Relaxed structures from a DFT study of an adlayer of NH on Si-terminated PtSi(011) (axes b < a < c)

They can include metastable forms and reference structures, such as a clean host or a free molecule. Learned potentials proposed many of the starting structures, and made any amorphous part.

A slab (H21N21Pt48Si48), relaxed in rev-vdW-DF2 with the first 48 atoms held:
138
Lattice="13.2958 0 0 -5.9615 11.8844 0 0 0 25" pbc="T T F"
Si 6.135 1.099 6
Si 12.101 1.52 6
Si 1.321 4.07 6
Si 7.286 4.491 6
Si -3.494 7.041 6
Si 2.472 7.462 6
Si 4.988 10.012 6
Si -2.342 10.433 6
Pt 3.877 0.831 6.859
Pt 8.06 2.352 6.859
Pt -0.938 3.802 6.859
Pt 3.245 5.323 6.859
Pt 7.544 6.773 6.859
Pt -1.569 8.294 6.859
Pt 2.729 9.744 6.859
Pt 6.912 11.265 6.859
Pt 10.164 0.376 7.21
Pt 1.167 1.826 7.21
Pt 5.35 3.347 7.21
Pt 9.648 4.797 7.21
Pt 0.535 6.318 7.21
Pt 4.834 7.768 7.21
Pt -4.279 9.289 7.21
Pt 0.019 10.739 7.21
Si 7.906 0.108 8.069
Si 10.422 2.658 8.069
Si 3.091 3.079 8.069
Si 5.607 5.629 8.069
Si -1.723 6.051 8.069
Si 0.793 8.601 8.069
Si 6.758 9.022 8.069
Si -4.021 11.572 8.069
Si 4.608 0.151 9.099
Si 7.124 2.701 9.099
Si -0.206 3.122 9.099
Si 2.31 5.672 9.099
Si 8.275 6.093 9.099
Si -2.505 8.643 9.099
Si 3.461 9.065 9.099
Si 5.977 11.615 9.099
Pt 0.567 0.984 9.958
Pt 4.866 2.433 9.958
Pt 9.049 3.955 9.958
Pt 0.051 5.405 9.958
Pt 4.234 6.926 9.958
Pt 8.533 8.376 9.958
Pt -0.58 9.897 9.958
Pt 3.719 11.347 9.958
Pt 6.368 4.921 10.233
Pt -2.735 6.397 10.172
Pt 1.542 7.959 10.229
Pt 5.811 9.365 10.236
Pt -3.226 10.903 10.201
Pt 6.941 0.345 10.326
Pt 11.173 1.984 10.254
Pt 2.114 3.445 10.555
Si 8.836 1.794 11.009
Si 7.792 10.583 10.995
Si -1.997 4.289 11.065
Si 6.702 7.201 11.132
Si -0.826 7.599 11.092
Si 2.816 1.272 11.21
Si 4.151 4.668 11.155
Si 1.761 10.153 11.395
Si 5.333 1.379 12.185
Si 3.225 7.058 12.205
Si -1.54 9.867 12.229
Si 12.71 0.833 12.255
Si 0.687 4.576 12.294
Si 4.242 10.313 12.48
Pt -3.903 9.542 12.562
Pt 0.791 6.877 12.709
Pt 5.566 3.609 12.841
Pt 10.414 1.412 12.895
Pt 9.939 5.321 12.875
Pt 5.219 8.07 12.857
Pt 7.654 1.699 12.955
Pt 1.209 2.061 13.127
Pt -1.19 3.477 13.071
Pt 7.104 5.963 13.088
Pt 6.732 10.35 13.06
Pt 3.475 0.303 13.199
Pt 2.98 4.912 13.188
Pt 0.214 11.073 13.191
Pt -1.865 7.684 13.256
Si 8.195 3.875 13.533
Pt 2.406 9.046 13.451
Si 8.782 7.568 13.604
N 4.121 11.487 13.867
N -3.702 10.822 14.35
H 5.013 11.371 14.383
N 2.519 3.27 14.462
N 7.405 0.349 14.611
N -2.266 5.908 14.636
N 1.008 7.759 14.581
N 5.255 2.929 14.788
Si -5.332 11.386 14.799
N 0.551 1.224 14.932
N 3.521 5.987 14.928
Si 5.1 6.733 14.88
Si 3.739 2.15 15.028
N -0.375 10.182 14.959
Si 9.975 2.299 15.132
H 6.085 2.433 15.132
Si -1.102 4.688 15.147
N 6.414 5.64 15.135
H -3.22 10.27 15.072
N 8.705 3.498 15.169
H 1.857 3.619 15.176
H 1.471 7.052 15.183
N 8.185 7.899 15.212
Si -0.494 8.492 15.179
Si 2.914 11.501 15.175
H 6.064 4.678 15.28
Si 6.837 9.042 15.259
H 6.733 0.542 15.36
H -2.76 6.374 15.413
H -1.097 10.735 15.434
N 2.891 9.831 15.498
H 1.278 1.476 15.639
N 11.467 3.104 15.558
H -1.061 2.417 15.721
H 3.425 5.312 15.701
H 7.878 7.02 15.67
H 8.743 4.257 15.858
N 5.447 8.165 15.866
H 4.607 8.784 15.933
N 0.239 5.148 15.969
N 9.691 0.871 16.093
H 2.148 9.488 16.115
N 7.287 10.487 16.122
N 3.235 1.347 16.372
N -1.382 8.063 16.5
H 0.518 4.543 16.748
H -1.101 7.168 16.92
H 3.85 0.816 16.989
H 9.647 0.945 17.109
H 7.647 10.49 17.082

A slab (H21N21Pt48Si48), relaxed in rev-vdW-DF2 with the first 48 atoms held:
138
Lattice="13.2958 0 0 -5.9615 11.8844 0 0 0 25" pbc="T T F"
Si 6.135 1.099 6
Si 12.101 1.52 6
Si 1.321 4.07 6
Si 7.286 4.491 6
Si -3.494 7.041 6
Si 2.472 7.462 6
Si 4.988 10.012 6
Si -2.342 10.433 6
Pt 3.877 0.831 6.859
Pt 8.06 2.352 6.859
Pt -0.938 3.802 6.859
Pt 3.245 5.323 6.859
Pt 7.544 6.773 6.859
Pt -1.569 8.294 6.859
Pt 2.729 9.744 6.859
Pt 6.912 11.265 6.859
Pt 10.164 0.376 7.21
Pt 1.167 1.826 7.21
Pt 5.35 3.347 7.21
Pt 9.648 4.797 7.21
Pt 0.535 6.318 7.21
Pt 4.834 7.768 7.21
Pt -4.279 9.289 7.21
Pt 0.019 10.739 7.21
Si 7.906 0.108 8.069
Si 10.422 2.658 8.069
Si 3.091 3.079 8.069
Si 5.607 5.629 8.069
Si -1.723 6.051 8.069
Si 0.793 8.601 8.069
Si 6.758 9.022 8.069
Si -4.021 11.572 8.069
Si 4.608 0.151 9.099
Si 7.124 2.701 9.099
Si -0.206 3.122 9.099
Si 2.31 5.672 9.099
Si 8.275 6.093 9.099
Si -2.505 8.643 9.099
Si 3.461 9.065 9.099
Si 5.977 11.615 9.099
Pt 0.567 0.984 9.958
Pt 4.866 2.433 9.958
Pt 9.049 3.955 9.958
Pt 0.051 5.405 9.958
Pt 4.234 6.926 9.958
Pt 8.533 8.376 9.958
Pt -0.58 9.897 9.958
Pt 3.719 11.347 9.958
Pt 11.176 1.986 10.246
Pt 6.369 4.922 10.233
Pt -2.734 6.396 10.176
Pt 1.54 7.959 10.23
Pt 5.813 9.366 10.241
Pt -3.225 10.905 10.2
Pt 6.939 0.344 10.318
Pt 2.114 3.446 10.558
Si 8.836 1.787 10.999
Si 7.795 10.585 11
Si -2 4.288 11.071
Si 6.707 7.199 11.136
Si -0.828 7.602 11.098
Si 2.814 1.272 11.214
Si 4.151 4.669 11.152
Si 1.737 10.155 11.403
Si 5.332 1.386 12.188
Si 3.23 7.059 12.205
Si -1.524 9.881 12.241
Si 12.707 0.839 12.257
Si 0.693 4.585 12.293
Si 4.231 10.305 12.438
Pt -3.894 9.55 12.564
Pt 0.794 6.885 12.713
Pt 5.568 3.616 12.841
Pt 10.414 1.452 12.892
Pt 7.654 1.705 12.944
Pt 9.95 5.327 12.889
Pt 5.226 8.073 12.856
Pt 1.208 2.064 13.131
Pt -1.181 3.492 13.08
Pt 7.114 5.967 13.095
Pt 6.735 10.356 13.066
Pt 3.476 0.307 13.203
Pt 2.984 4.915 13.188
Pt 0.225 11.091 13.215
Pt -1.856 7.696 13.268
Pt 2.412 9.044 13.449
Si 8.206 3.877 13.535
Si 8.793 7.575 13.608
N 4.109 11.498 13.809
H 5.014 11.373 14.301
N -3.702 10.828 14.356
N 2.52 3.276 14.463
N 7.433 0.382 14.633
N 1.017 7.763 14.589
N -2.263 5.91 14.653
N 5.257 2.933 14.787
Si -5.331 11.392 14.804
N 0.547 1.229 14.94
N 3.531 5.988 14.926
Si 5.111 6.732 14.879
Si 3.741 2.157 15.03
N -0.354 10.192 14.979
H 6.086 2.435 15.129
N 6.423 5.638 15.141
H -3.215 10.279 15.078
Si 9.973 2.304 15.159
N 8.693 3.48 15.175
H 1.859 3.627 15.177
Si -1.1 4.689 15.163
H 1.479 7.053 15.189
N 8.192 7.912 15.214
Si -0.481 8.501 15.189
Si 2.932 11.51 15.159
H 6.068 4.677 15.281
Si 6.839 9.05 15.257
H 6.778 0.578 15.396
H -2.759 6.378 15.427
N 2.925 9.841 15.477
H -1.069 10.746 15.463
H 1.277 1.481 15.646
N 11.476 3.096 15.566
H -1.04 2.412 15.695
H 3.433 5.314 15.7
H 7.894 7.035 15.681
H 8.668 4.204 15.901
N 5.452 8.167 15.862
H 4.611 8.785 15.918
N 0.243 5.145 15.983
N 9.668 0.879 16.126
H 2.198 9.498 16.114
N 7.283 10.496 16.132
N 3.236 1.348 16.37
N -1.379 8.067 16.502
H 10.378 0.615 16.813
H 0.522 4.543 16.764
H -1.101 7.171 16.921
H 3.855 0.837 17
H 7.679 10.475 17.078

A slab (H21N21Pt48Si48), relaxed in rev-vdW-DF2 with the first 48 atoms held:
138
Lattice="13.2958 0 0 -5.9615 11.8844 0 0 0 25" pbc="T T F"
Si 6.135 1.099 6
Si 12.101 1.52 6
Si 1.321 4.07 6
Si 7.286 4.491 6
Si -3.494 7.041 6
Si 2.472 7.462 6
Si 4.988 10.012 6
Si -2.342 10.433 6
Pt 3.877 0.831 6.859
Pt 8.06 2.352 6.859
Pt -0.938 3.802 6.859
Pt 3.245 5.323 6.859
Pt 7.544 6.773 6.859
Pt -1.569 8.294 6.859
Pt 2.729 9.744 6.859
Pt 6.912 11.265 6.859
Pt 10.164 0.376 7.21
Pt 1.167 1.826 7.21
Pt 5.35 3.347 7.21
Pt 9.648 4.797 7.21
Pt 0.535 6.318 7.21
Pt 4.834 7.768 7.21
Pt -4.279 9.289 7.21
Pt 0.019 10.739 7.21
Si 7.906 0.108 8.069
Si 10.422 2.658 8.069
Si 3.091 3.079 8.069
Si 5.607 5.629 8.069
Si -1.723 6.051 8.069
Si 0.793 8.601 8.069
Si 6.758 9.022 8.069
Si -4.021 11.572 8.069
Si 4.608 0.151 9.099
Si 7.124 2.701 9.099
Si -0.206 3.122 9.099
Si 2.31 5.672 9.099
Si 8.275 6.093 9.099
Si -2.505 8.643 9.099
Si 3.461 9.065 9.099
Si 5.977 11.615 9.099
Pt 0.567 0.984 9.958
Pt 4.866 2.433 9.958
Pt 9.049 3.955 9.958
Pt 0.051 5.405 9.958
Pt 4.234 6.926 9.958
Pt 8.533 8.376 9.958
Pt -0.58 9.897 9.958
Pt 3.719 11.347 9.958
Pt -2.733 6.407 10.17
Pt 1.55 7.967 10.241
Pt 5.83 9.358 10.246
Pt -3.224 10.908 10.173
Pt 6.92 0.371 10.286
Pt 11.183 1.91 10.253
Pt 2.126 3.36 10.295
Pt 6.318 4.952 10.265
Si 8.859 1.767 10.998
Si -1.946 4.235 10.962
Si 7.77 10.614 11.014
Si -0.831 7.581 11.108
Si 2.801 1.261 11.216
Si 4.043 4.664 11.207
Si 6.731 7.191 11.189
Si 1.694 10.201 11.36
Si 5.306 1.571 12.205
Si 3.347 7.243 12.23
Si -1.523 9.833 12.246
Si 12.668 1.002 12.275
Si 1.113 4.562 12.252
Si 4.232 10.446 12.404
Pt -3.879 9.721 12.58
Pt 9.923 5.017 12.714
Pt 0.76 6.862 12.714
Pt 7.572 1.681 12.889
Pt 5.609 3.808 12.911
Pt 5.361 8.22 12.949
Pt -0.933 3.646 12.985
Pt 10.353 1.91 13.064
Pt 1.3 2.167 13.058
Pt 6.732 10.554 13.12
Pt 7.275 6.136 13.214
Pt 0.16 11.111 13.223
Pt 3.533 0.452 13.251
Pt 3.133 5.228 13.318
Pt -1.992 7.615 13.257
Pt 2.414 9.152 13.389
Si 8.074 3.858 13.603
Si 8.829 7.792 13.726
N 4.067 11.778 13.678
H 4.982 11.672 14.165
N 2.579 3.435 14.439
N -3.695 10.99 14.36
N -2.475 5.815 14.497
N 0.959 7.852 14.543
N 7.362 0.426 14.61
Si -5.303 11.592 14.838
N 0.561 1.416 14.895
N 5.293 3.086 14.851
N -0.435 10.214 14.968
Si 3.77 2.328 15.052
H 1.863 3.763 15.109
Si 5.149 6.94 15.051
Si -0.588 8.522 15.116
H -3.203 10.444 15.08
Si 2.919 11.637 15.074
H 6.116 2.578 15.191
Si -1.278 4.672 15.151
N 6.446 5.813 15.174
H 10.123 6.067 15.212
N 3.572 6.27 15.166
H 1.459 7.185 15.159
N 8.467 3.531 15.278
H 6.065 4.86 15.307
N 8.337 8.236 15.329
H 6.737 0.657 15.387
Si 9.845 2.48 15.354
Si 6.898 9.264 15.36
N 2.96 9.958 15.353
H -1.125 10.783 15.468
H 1.227 1.739 15.621
N 0.136 5.208 15.81
H 3.465 5.607 15.945
N 11.19 3.36 16
H 8.299 4.257 15.983
H -4.208 8.44 16.004
N 5.521 8.393 15.975
H 4.672 9.004 15.971
H 2.243 9.601 15.995
N 9.583 0.944 16.151
N 7.33 10.731 16.204
N 3.284 1.397 16.326
H -1.377 2.744 16.384
N -1.605 8.11 16.357
H 0.412 4.694 16.657
H 10.29 0.634 16.823
H -1.419 7.2 16.793
H 3.962 0.995 16.977
H 7.72 10.757 17.151

A slab (H21N21Pt48Si48), relaxed in rev-vdW-DF2 with the first 48 atoms held:
138
Lattice="13.2958 0 0 -5.9615 11.8844 0 0 0 25" pbc="T T F"
Si 6.135 1.099 6
Si 12.101 1.52 6
Si 1.321 4.07 6
Si 7.286 4.491 6
Si -3.494 7.041 6
Si 2.472 7.462 6
Si 4.988 10.012 6
Si -2.342 10.433 6
Pt 3.877 0.831 6.859
Pt 8.06 2.352 6.859
Pt -0.938 3.802 6.859
Pt 3.245 5.323 6.859
Pt 7.544 6.773 6.859
Pt -1.569 8.294 6.859
Pt 2.729 9.744 6.859
Pt 6.912 11.265 6.859
Pt 10.164 0.376 7.21
Pt 1.167 1.826 7.21
Pt 5.35 3.347 7.21
Pt 9.648 4.797 7.21
Pt 0.535 6.318 7.21
Pt 4.834 7.768 7.21
Pt -4.279 9.289 7.21
Pt 0.019 10.739 7.21
Si 7.906 0.108 8.069
Si 10.422 2.658 8.069
Si 3.091 3.079 8.069
Si 5.607 5.629 8.069
Si -1.723 6.051 8.069
Si 0.793 8.601 8.069
Si 6.758 9.022 8.069
Si -4.021 11.572 8.069
Si 4.608 0.151 9.099
Si 7.124 2.701 9.099
Si -0.206 3.122 9.099
Si 2.31 5.672 9.099
Si 8.275 6.093 9.099
Si -2.505 8.643 9.099
Si 3.461 9.065 9.099
Si 5.977 11.615 9.099
Pt 0.567 0.984 9.958
Pt 4.866 2.433 9.958
Pt 9.049 3.955 9.958
Pt 0.051 5.405 9.958
Pt 4.234 6.926 9.958
Pt 8.533 8.376 9.958
Pt -0.58 9.897 9.958
Pt 3.719 11.347 9.958
Pt 11.177 1.959 10.243
Pt 6.357 4.925 10.239
Pt -2.736 6.409 10.156
Pt 1.539 7.955 10.24
Pt 5.817 9.36 10.248
Pt -3.224 10.913 10.182
Pt 6.934 0.349 10.308
Pt 2.124 3.446 10.554
Si 8.838 1.784 11.004
Si -1.945 4.268 10.973
Si 7.781 10.591 11.005
Si 6.724 7.189 11.15
Si -0.836 7.596 11.092
Si 2.819 1.272 11.209
Si 4.156 4.67 11.179
Si 1.715 10.155 11.415
Si 5.318 1.444 12.203
Si 3.205 7.07 12.213
Si -1.539 9.832 12.232
Si 12.707 0.821 12.263
Si 0.696 4.577 12.3
Pt -3.888 9.614 12.543
Si 4.185 10.264 12.459
Pt 9.878 5.141 12.683
Pt 0.74 6.88 12.722
Pt 10.391 1.388 12.89
Pt 7.628 1.647 12.934
Pt 5.59 3.669 12.91
Pt 5.22 8.069 12.874
Pt -1.186 3.423 12.993
Pt 1.202 2.054 13.14
Pt 7.184 6.048 13.147
Pt 6.726 10.347 13.091
Pt 3.476 0.351 13.219
Pt 2.968 4.934 13.205
Pt -1.975 7.608 13.239
Pt 0.171 11.065 13.229
Si 8.11 3.839 13.531
Pt 2.343 9.018 13.484
Si 8.8 7.657 13.638
N 4.082 11.445 13.837
H 4.985 11.321 14.334
N -3.713 10.873 14.356
N 2.503 3.289 14.48
N -2.428 5.768 14.471
N 7.389 0.34 14.63
N 0.867 7.77 14.607
N 5.244 2.931 14.837
Si -5.347 11.403 14.823
Si 5.063 6.756 14.898
N 0.515 1.241 14.955
N 3.48 6.019 14.954
N -0.458 10.196 14.986
Si 3.717 2.172 15.057
Si 9.904 2.273 15.146
Si -1.203 4.629 15.068
N 6.352 5.633 15.077
Si -0.666 8.511 15.134
H -3.203 10.329 15.064
H 6.063 2.414 15.172
N 8.63 3.457 15.161
H 1.835 3.629 15.19
H 10.218 6.063 15.214
H 1.259 7.034 15.225
Si 2.887 11.473 15.172
H 6.026 4.669 15.261
N 8.301 8.046 15.26
Si 6.839 9.045 15.311
H 6.742 0.559 15.394
N 2.869 9.806 15.504
H -1.149 10.78 15.468
N 11.399 3.065 15.57
H 1.242 1.496 15.661
H -1.111 2.388 15.694
H 3.385 5.345 15.728
H 8.582 4.169 15.898
N 0.082 5.211 15.904
N 5.444 8.167 15.899
H 9.063 8.321 15.901
H 4.609 8.796 15.945
N 9.601 0.858 16.13
H 2.135 9.471 16.137
N 7.266 10.513 16.163
N -1.753 8.12 16.322
N 3.206 1.342 16.383
H 0.354 4.66 16.724
H 10.308 0.615 16.827
H -1.589 7.211 16.772
H 3.838 0.866 17.028
H 7.607 10.549 17.129
